Relaxed structures: Fm-3m Ag(110) on Pnma La2TiO5(100)

4 cells of Ag(110) on 1 of La2TiO5(100), with [001] along [010]; the film is strained by −1.5% and −4.0% in the plane and +3.6% along its normal. The learned potential PET-MAD placed the film on the substrate, for up to three pairs of terminations. DFT then relaxed up to 6 Å on each side of the interface, with the rest of the substrate held and the rest of the film rigid, and the same atoms of each slab alone.

The interface (Ag32La16O40Ti8), relaxed in r2SCAN+rVV10:
96
Lattice="3.9194 0 0 0 11.378 0 0 0 46.08" pbc="T T F"
O 1.032 2.656 6.622
O 2.152 6.862 6.623
La 1.006 8.632 7.324
La 1.021 4.947 7.475
Ti 1.013 1.663 8.038
O 1.003 11.027 8.242
O 2.96 1.522 8.624
O 2.921 8.739 8.625
O 2.931 5.195 8.869
O 0.915 7.019 9.086
O 0.998 3.172 9.186
Ti 2.892 6.992 9.46
La 2.953 10.841 9.872
La 2.953 3.267 10.475
O 2.911 7.204 11.206
O 0.986 10.202 11.335
O 2.939 1.163 11.589
O 0.98 3.755 11.906
La 0.98 8.131 12.55
La 0.98 0.696 12.991
Ti 0.98 4.234 13.625
O 2.939 8.293 13.906
O 0.98 6.08 13.992
O 2.939 4.272 14.111
O 0.98 9.961 14.381
O 2.939 0.391 14.5
O 0.98 2.604 14.587
Ti 2.939 9.923 14.868
La 2.939 6.385 15.501
La 2.939 2.442 15.943
O 2.939 9.444 16.587
O 0.98 6.853 16.903
O 2.939 4.526 17.087
O 0.98 1.934 17.404
La 0.98 8.936 18.048
La 0.98 4.993 18.489
Ti 0.98 1.455 19.123
O 2.939 8.774 19.404
O 0.98 10.988 19.49
O 2.939 1.417 19.609
O 0.98 7.106 19.879
O 2.939 5.298 19.998
O 0.98 3.085 20.085
Ti 2.939 7.144 20.366
La 2.939 10.682 20.999
La 2.939 3.247 21.441
O 2.939 7.623 22.085
O 0.98 10.231 22.366
O 2.94 1.155 22.621
O 0.981 3.768 22.966
La 0.981 8.126 23.497
La 0.981 0.622 24.02
Ti 0.982 4.28 24.675
O 0.982 6.122 24.821
O 2.941 8.217 24.848
O 2.941 4.246 25.145
O 0.981 9.895 25.339
O 2.941 0.354 25.627
O 0.982 2.535 25.594
Ti 2.941 9.766 25.897
La 2.942 6.361 26.479
La 2.942 2.398 26.781
O 0.983 5.125 27.26
O 2.942 8.9 27.419
Ag 0.986 9.285 28.957
Ag 0.986 0.77 29.131
Ag 0.986 3.624 29.182
Ag 0.986 6.429 29.251
Ag 2.946 2.18 30.543
Ag 2.946 10.684 30.48
Ag 2.946 7.877 30.566
Ag 2.946 5.018 30.671
Ag 0.987 9.293 32.031
Ag 0.987 0.731 32.071
Ag 0.987 3.577 32.116
Ag 0.987 6.467 32.122
Ag 2.947 10.699 33.544
Ag 2.946 2.152 33.566
Ag 2.947 5.024 33.605
Ag 2.946 7.88 33.582
Ag 0.987 0.75 35.079
Ag 0.987 3.595 35.079
Ag 0.987 6.439 35.079
Ag 0.987 9.284 35.079
Ag 2.945 2.175 36.564
Ag 2.945 5.019 36.564
Ag 2.945 7.864 36.564
Ag 2.945 10.709 36.564
Ag 0.984 0.75 38.093
Ag 0.984 3.595 38.093
Ag 0.984 6.439 38.093
Ag 0.984 9.284 38.093
Ag 2.941 2.172 39.509
Ag 2.941 5.017 39.509
Ag 2.941 7.861 39.509
Ag 2.941 10.706 39.509

The strained slab of Fm-3m Ag(110) alone (Ag32), relaxed in r2SCAN+rVV10:
32
Lattice="3.9194 0 0 0 11.378 0 0 0 24" pbc="T T F"
Ag 0.992 0.739 6.821
Ag 0.992 3.584 6.821
Ag 0.992 6.428 6.821
Ag 0.992 9.273 6.821
Ag 2.954 2.161 8.237
Ag 2.954 5.006 8.237
Ag 2.954 7.85 8.237
Ag 2.954 10.695 8.237
Ag 0.996 0.739 9.766
Ag 0.996 3.584 9.766
Ag 0.996 6.428 9.766
Ag 0.996 9.273 9.766
Ag 2.956 2.16 11.25
Ag 2.956 5.005 11.25
Ag 2.956 7.85 11.25
Ag 2.956 10.694 11.25
Ag 0.997 0.737 12.749
Ag 0.997 3.582 12.749
Ag 0.997 6.426 12.749
Ag 0.997 9.271 12.749
Ag 2.955 2.162 14.234
Ag 2.955 5.007 14.234
Ag 2.955 7.851 14.234
Ag 2.955 10.696 14.234
Ag 0.994 0.737 15.763
Ag 0.994 3.582 15.763
Ag 0.994 6.426 15.763
Ag 0.994 9.271 15.763
Ag 2.951 2.159 17.179
Ag 2.951 5.004 17.179
Ag 2.951 7.848 17.179
Ag 2.951 10.693 17.179
